Relaxed structures from a DFT study of the Σ29 (730)[001] symmetric tilt grain boundary in bcc Ta

They can include metastable forms and reference structures, such as a clean host or a free molecule. Learned potentials proposed many of the starting structures, and made any amorphous part.

One form of the boundary (Ta64), relaxed in r2SCAN:
64
Lattice="3.3048 0 0 1.6524 12.5844 0 0 0 28.2334" pbc="T T T"
Ta 3.305 7.123 0.491
Ta 1.652 1.933 0.793
Ta 1.652 9.274 1.418
Ta 3.305 4.127 1.692
Ta 3.305 11.431 2.176
Ta 1.652 6.312 2.667
Ta 3.305 1.063 2.941
Ta 3.305 8.431 3.647
Ta 1.652 3.277 3.799
Ta 1.652 10.555 4.455
Ta 3.305 5.403 4.775
Ta 1.652 0.19 5.029
Ta 3.305 2.392 5.84
Ta 1.652 7.562 5.847
Ta 3.305 9.889 6.886
Ta 1.652 4.806 6.993
Ta 1.652 12.231 7.108
Ta 3.305 2.955 8.378
Ta 1.652 8.145 8.494
Ta 1.652 0.728 9.035
Ta 3.305 5.936 9.225
Ta 1.652 11.019 9.66
Ta 1.652 3.829 10.35
Ta 3.305 8.921 10.583
Ta 3.305 1.543 11.179
Ta 1.652 6.788 11.454
Ta 3.305 11.935 11.927
Ta 3.305 4.637 12.462
Ta 1.652 9.793 12.742
Ta 1.652 2.437 13.33
Ta 3.305 7.622 13.656
Ta 3.305 0.253 14.107
Ta 1.652 5.462 14.608
Ta 3.305 10.651 14.91
Ta 3.305 3.31 15.535
Ta 1.652 8.458 15.809
Ta 1.652 1.153 16.293
Ta 3.305 6.272 16.784
Ta 1.652 11.521 17.057
Ta 1.652 4.153 17.764
Ta 3.305 9.308 17.916
Ta 3.305 2.03 18.572
Ta 1.652 7.181 18.892
Ta 3.305 12.394 19.146
Ta 3.305 5.022 19.963
Ta 1.652 10.192 19.957
Ta 1.652 2.695 21.003
Ta 3.305 7.779 21.11
Ta 3.305 0.353 21.225
Ta 1.652 9.629 22.494
Ta 3.305 4.439 22.611
Ta 3.305 11.857 23.152
Ta 1.652 6.648 23.342
Ta 3.305 1.565 23.777
Ta 3.305 8.756 24.467
Ta 1.652 3.663 24.699
Ta 1.652 11.041 25.296
Ta 3.305 5.797 25.571
Ta 1.652 0.65 26.044
Ta 1.652 7.947 26.579
Ta 3.305 2.791 26.859
Ta 3.305 10.147 27.447
Ta 1.652 4.962 27.773
Ta 1.652 12.331 28.224

One form of the boundary (Ta60), relaxed in r2SCAN:
60
Lattice="3.3048 0 0 1.6524 12.5844 0 0 0 26.5182" pbc="T T T"
Ta 2.479 11.765 0.032
Ta 4.131 6.581 0.38
Ta 2.479 1.398 0.805
Ta 2.479 8.728 1.327
Ta 0.826 3.606 1.626
Ta 4.131 10.865 2.176
Ta 2.479 5.732 2.619
Ta 0.826 0.486 2.925
Ta 4.131 7.854 3.48
Ta 2.479 2.79 3.748
Ta 2.479 9.946 4.435
Ta 0.826 4.896 4.87
Ta 4.131 12.254 5.067
Ta 2.479 7.112 5.597
Ta 0.826 1.898 5.712
Ta 2.479 11.122 6.969
Ta 2.479 3.72 7.094
Ta 4.131 8.766 7.279
Ta 0.826 1.275 8.236
Ta 2.479 6.445 8.249
Ta 4.131 11.657 9.062
Ta 0.826 4.284 9.324
Ta 2.479 9.432 9.65
Ta 2.479 2.161 10.289
Ta 4.131 7.306 10.473
Ta 2.479 12.542 11.146
Ta 2.479 5.196 11.437
Ta 4.131 10.307 11.908
Ta 0.826 3.025 12.412
Ta 2.479 8.139 12.702
Ta 2.479 0.819 13.291
Ta 0.826 6.003 13.639
Ta 2.479 11.187 14.064
Ta 2.479 3.856 14.586
Ta 4.131 8.978 14.885
Ta 0.826 1.719 15.435
Ta 2.479 6.852 15.878
Ta 4.131 12.098 16.184
Ta 0.826 4.73 16.74
Ta 2.479 9.794 17.007
Ta 2.479 2.638 17.694
Ta 4.131 7.688 18.129
Ta 0.826 0.33 18.326
Ta 2.479 5.472 18.856
Ta 4.131 10.686 18.971
Ta 2.479 1.462 20.228
Ta 2.479 8.865 20.353
Ta 0.826 3.818 20.538
Ta 2.479 6.14 21.508
Ta 4.131 11.309 21.496
Ta 0.826 0.927 22.321
Ta 4.131 8.3 22.583
Ta 2.479 3.152 22.909
Ta 2.479 10.423 23.548
Ta 0.826 5.279 23.732
Ta 2.479 0.042 24.405
Ta 2.479 7.389 24.696
Ta 0.826 2.277 25.167
Ta 4.131 9.56 25.671
Ta 2.479 4.445 25.961

One form of the boundary (Ta56), relaxed in r2SCAN:
{"group": "Cmc2_1", "cell": {"a": 3.305, "b": 25.169, "c": 24.773}, "sites": [["Ta", "4a", 0, 0.0118, 0.361], ["Ta", "4a", 0, 0.0425, 0.9808], ["Ta", "4a", 0, 0.0563, 0.6905], ["Ta", "4a", 0, 0.0681, 0.2435], ["Ta", "4a", 0, 0.0806, 0.5301], ["Ta", "4a", 0, 0.1047, 0.1091], ["Ta", "4a", 0, 0.1115, 0.8083], ["Ta", "4a", 0, 0.1346, 0.4146], ["Ta", "4a", 0, 0.1634, 0.9333], ["Ta", "4a", 0, 0.1855, 0.2901], ["Ta", "4a", 0, 0.1958, 0.6005], ["Ta", "4a", 0, 0.2125, 0.0629], ["Ta", "4a", 0, 0.2307, 0.7564], ["Ta", "4a", 0, 0.2409, 0.1701], ["Ta", "4a", 0, 0.2533, 0.4727], ["Ta", "4a", 0, 0.2801, 0.8816], ["Ta", "4a", 0, 0.3044, 0.3443], ["Ta", "4a", 0, 0.331, 0.0054], ["Ta", "4a", 0, 0.3477, 0.6986], ["Ta", "4a", 0, 0.3522, 0.2173], ["Ta", "4a", 0, 0.3732, 0.5192], ["Ta", "4a", 0, 0.3976, 0.1145], ["Ta", "4a", 0, 0.3989, 0.828], ["Ta", "4a", 0, 0.4232, 0.3952], ["Ta", "4a", 0, 0.4545, 0.9464], ["Ta", "4a", 0, 0.4674, 0.6648], ["Ta", "4a", 0, 0.4758, 0.2768], ["Ta", "4a", 0, 0.4931, 0.5634]]}

One form of the boundary (Ta130), relaxed in r2SCAN:
130
Lattice="6.6096 0 0 1.6524 12.5844 0 0 0 28.6537" pbc="T T T"
Ta 3.3 6.483 0.348
Ta 6.615 6.482 0.345
Ta 1.649 1.233 0.721
Ta 4.962 1.237 0.723
Ta 4.96 8.708 1.104
Ta 1.654 8.63 1.416
Ta 3.309 3.463 1.555
Ta 6.605 3.46 1.553
Ta 3.322 10.775 2.301
Ta 6.597 10.77 2.306
Ta 1.652 5.6 2.418
Ta 4.956 5.557 2.482
Ta 3.305 0.444 2.83
Ta 6.612 0.425 2.848
Ta 3.66 7.978 3.35
Ta 6.257 7.97 3.358
Ta 4.962 2.649 3.634
Ta 1.648 2.669 3.618
Ta 1.656 7.098 4.681
Ta 3.31 4.833 4.908
Ta 6.605 4.84 4.911
Ta 3.32 12.38 4.894
Ta 6.601 12.374 4.892
Ta 1.657 10.072 5.08
Ta 4.96 10.15 5.227
Ta 1.651 2.771 6.208
Ta 4.964 2.759 6.213
Ta 3.432 7.947 6.413
Ta 6.49 7.946 6.419
Ta 6.612 0.525 6.948
Ta 3.308 0.52 6.976
Ta 1.655 5.714 7.259
Ta 4.959 5.69 7.27
Ta 3.286 10.893 7.599
Ta 6.634 10.891 7.597
Ta 3.309 3.593 8.244
Ta 6.61 3.595 8.247
Ta 1.656 8.757 8.522
Ta 4.958 8.784 8.533
Ta 1.654 1.357 9.085
Ta 4.96 1.361 9.085
Ta 3.304 6.601 9.428
Ta 6.614 6.61 9.419
Ta 1.653 11.755 9.882
Ta 4.959 11.757 9.875
Ta 1.654 4.437 10.355
Ta 4.959 4.425 10.379
Ta 3.295 9.612 10.694
Ta 6.62 9.61 10.695
Ta 3.304 2.221 11.255
Ta 6.614 2.228 11.264
Ta 1.649 7.436 11.593
Ta 4.961 7.443 11.589
Ta 1.654 0.063 12.079
Ta 4.957 0.06 12.08
Ta 3.302 5.255 12.515
Ta 6.613 5.27 12.514
Ta 1.65 10.478 12.881
Ta 4.959 10.48 12.874
Ta 1.614 3.073 13.42
Ta 4.996 3.075 13.416
Ta 3.307 8.287 13.743
Ta 6.608 8.277 13.76
Ta 3.304 0.955 14.27
Ta 6.61 0.965 14.296
Ta 1.647 6.103 14.672
Ta 4.963 6.102 14.674
Ta 3.3 11.347 15.05
Ta 6.614 11.352 15.048
Ta 3.302 3.876 15.431
Ta 6.608 3.955 15.743
Ta 1.657 9.124 15.88
Ta 4.953 9.122 15.882
Ta 1.665 1.815 16.633
Ta 4.94 1.809 16.627
Ta 6.61 6.984 16.745
Ta 3.306 7.028 16.809
Ta 4.957 12.14 17.156
Ta 1.65 12.159 17.175
Ta 2.005 4.614 17.685
Ta 4.602 4.607 17.677
Ta 6.614 9.915 17.945
Ta 3.3 9.935 17.96
Ta 6.606 5.486 19.008
Ta 1.661 0.21 19.219
Ta 4.942 0.205 19.221
Ta 1.657 7.744 19.238
Ta 4.952 7.752 19.235
Ta 6.605 2.513 19.407
Ta 3.302 2.434 19.554
Ta 3.298 9.826 20.54
Ta 6.611 9.813 20.534
Ta 1.772 4.639 20.746
Ta 4.83 4.638 20.74
Ta 1.65 12.059 21.275
Ta 4.954 12.065 21.303
Ta 3.303 6.894 21.596
Ta 6.607 6.87 21.585
Ta 1.628 1.693 21.924
Ta 4.976 1.691 21.926
Ta 1.652 8.989 22.573
Ta 4.953 8.991 22.571
Ta 6.606 3.827 22.849
Ta 3.304 3.801 22.86
Ta 3.302 11.223 23.412
Ta 6.608 11.227 23.412
Ta 1.648 5.974 23.746
Ta 4.958 5.983 23.755
Ta 3.303 0.827 24.202
Ta 6.609 0.829 24.208
Ta 6.608 8.148 24.681
Ta 3.303 8.159 24.706
Ta 1.642 2.974 25.022
Ta 4.967 2.973 25.021
Ta 1.648 10.357 25.591
Ta 4.958 10.363 25.582
Ta 3.301 5.142 25.916
Ta 6.613 5.148 25.919
Ta 3.305 12.524 26.407
Ta 6.608 12.521 26.406
Ta 1.649 7.315 26.84
Ta 4.96 7.329 26.842
Ta 3.303 2.104 27.201
Ta 6.612 2.107 27.208
Ta 3.266 9.509 27.743
Ta 6.648 9.512 27.747
Ta 1.654 4.308 28.087
Ta 4.955 4.297 28.07
Ta 1.652 11.62 28.623
Ta 4.958 11.63 28.596

One form of the boundary (Ta58), relaxed in r2SCAN:
{"group": "P2_1", "cell": {"a": 3.305, "b": 25.718, "c": 12.692, "beta": 97.48}, "sites": [["Ta", "2a", 0.004, 0.8197, 0.6721], ["Ta", "2a", 0.0083, 0.1067, 0.7032], ["Ta", "2a", 0.0513, 0.4323, 0.4358], ["Ta", "2a", 0.053, 0.2427, 0.5725], ["Ta", "2a", 0.0587, 0.985, 0.8044], ["Ta", "2a", 0.098, 0.5496, 0.534], ["Ta", "2a", 0.1135, 0.8687, 0.9147], ["Ta", "2a", 0.1193, 0.1494, 0.939], ["Ta", "2a", 0.1337, 0.6564, 0.6444], ["Ta", "2a", 0.138, 0.1976, 0.1735], ["Ta", "2a", 0.1728, 0.3769, 0.674], ["Ta", "2a", 0.178, 0.0314, 0.0463], ["Ta", "2a", 0.2294, 0.4956, 0.7775], ["Ta", "2a", 0.2327, 0.912, 0.1555], ["Ta", "2a", 0.2412, 0.74, 0.0273], ["Ta", "2a", 0.2633, 0.7933, 0.2584], ["Ta", "2a", 0.2943, 0.6127, 0.8863], ["Ta", "2a", 0.3077, 0.3289, 0.9144], ["Ta", "2a", 0.3086, 0.0771, 0.2896], ["Ta", "2a", 0.3521, 0.4495, 0.0191], ["Ta", "2a", 0.3631, 0.9623, 0.3955], ["Ta", "2a", 0.4155, 0.5678, 0.1278], ["Ta", "2a", 0.4262, 0.842, 0.4935], ["Ta", "2a", 0.4448, 0.1968, 0.7664], ["Ta", "2a", 0.4482, 0.2888, 0.1487], ["Ta", "2a", 0.4552, 0.1413, 0.5352], ["Ta", "2a", 0.4692, 0.2398, 0.3859], ["Ta", "2a", 0.4708, 0.4015, 0.2636], ["Ta", "2a", 0.4805, 0.0194, 0.6342]]}

The cleaved cell (Ta56), relaxed in r2SCAN:
56
Lattice="3.3048 0 0 1.6524 12.5844 0 0 0 37.7727" pbc="T T F"
Ta 1.653 0.735 7.123
Ta 3.306 6.008 7.571
Ta 1.653 11.194 7.732
Ta 1.653 3.848 8.177
Ta 3.306 9.038 8.562
Ta 3.306 1.624 9.034
Ta 1.653 6.807 9.512
Ta 3.306 11.986 9.838
Ta 3.306 4.654 10.341
Ta 1.653 9.82 10.697
Ta 1.653 2.489 11.202
Ta 3.306 7.67 11.684
Ta 3.306 0.284 12.016
Ta 1.653 5.522 12.606
Ta 3.306 10.657 12.866
Ta 3.306 3.371 13.362
Ta 1.653 8.472 13.842
Ta 1.653 1.135 14.133
Ta 3.306 6.363 14.824
Ta 1.653 11.505 14.992
Ta 1.653 4.242 15.634
Ta 3.306 9.38 15.952
Ta 3.306 2.017 16.215
Ta 1.653 7.226 17.035
Ta 3.306 12.41 17.036
Ta 3.306 4.911 18.006
Ta 1.653 9.963 18.173
Ta 1.653 2.571 18.306
Ta 3.306 11.783 19.56
Ta 1.653 6.574 19.686
Ta 3.306 1.431 20.209
Ta 3.306 8.783 20.4
Ta 1.653 3.722 20.855
Ta 1.653 10.893 21.516
Ta 3.306 5.807 21.796
Ta 1.653 0.621 22.347
Ta 1.653 7.928 22.643
Ta 3.306 2.806 23.116
Ta 3.306 10.09 23.614
Ta 1.653 4.932 23.967
Ta 1.653 12.324 24.476
Ta 3.306 7.09 24.87
Ta 1.653 1.931 25.273
Ta 1.653 9.267 25.724
Ta 3.306 4.099 26.146
Ta 3.306 11.479 26.6
Ta 1.653 6.25 27.066
Ta 3.306 1.07 27.504
Ta 3.306 8.406 27.921
Ta 1.653 3.227 28.328
Ta 1.653 10.618 28.748
Ta 3.306 5.462 29.219
Ta 1.653 0.263 29.651
Ta 1.653 7.613 30.036
Ta 3.306 2.427 30.268
Ta 3.306 9.74 30.65

The cleaved cell (Ta56), relaxed in r2SCAN:
56
Lattice="3.3048 0 0 1.6524 12.5844 0 0 0 37.7727" pbc="T T F"
Ta 3.335 6.016 6.927
Ta 1.683 11.22 7.239
Ta 1.683 3.888 7.544
Ta 3.335 9.058 7.873
Ta 3.335 1.712 8.32
Ta 1.683 6.855 8.859
Ta 3.335 12.041 9.161
Ta 3.335 4.67 9.681
Ta 1.683 9.869 10.005
Ta 1.683 2.518 10.479
Ta 3.335 7.723 11.025
Ta 3.335 0.331 11.309
Ta 1.683 5.553 11.918
Ta 3.335 10.712 12.22
Ta 3.335 3.398 12.668
Ta 1.683 8.523 13.166
Ta 1.683 1.169 13.439
Ta 3.335 6.405 14.136
Ta 1.683 11.559 14.317
Ta 1.683 4.274 14.944
Ta 3.335 9.424 15.277
Ta 3.335 2.058 15.531
Ta 1.683 7.26 16.361
Ta 3.335 12.449 16.361
Ta 3.335 4.943 17.312
Ta 1.683 9.981 17.501
Ta 1.683 2.601 17.629
Ta 3.335 11.807 18.88
Ta 1.683 6.589 19.007
Ta 3.335 1.455 19.528
Ta 3.335 8.802 19.722
Ta 1.683 3.746 20.178
Ta 1.683 10.915 20.831
Ta 3.335 5.831 21.126
Ta 1.683 0.644 21.669
Ta 1.683 7.95 21.963
Ta 3.335 2.828 22.441
Ta 3.335 10.111 22.929
Ta 1.683 4.953 23.296
Ta 1.683 12.352 23.786
Ta 3.335 7.115 24.19
Ta 1.683 1.958 24.605
Ta 1.683 9.291 25.078
Ta 3.335 4.127 25.509
Ta 3.335 11.499 25.892
Ta 1.683 6.28 26.384
Ta 3.335 1.115 26.812
Ta 3.335 8.419 27.23
Ta 1.683 3.289 27.696
Ta 1.683 10.629 28.054
Ta 3.335 5.484 28.548
Ta 1.683 0.201 28.936
Ta 1.683 7.624 29.354
Ta 3.335 2.347 29.619
Ta 3.335 9.748 30.163
Ta 1.683 11.804 30.846
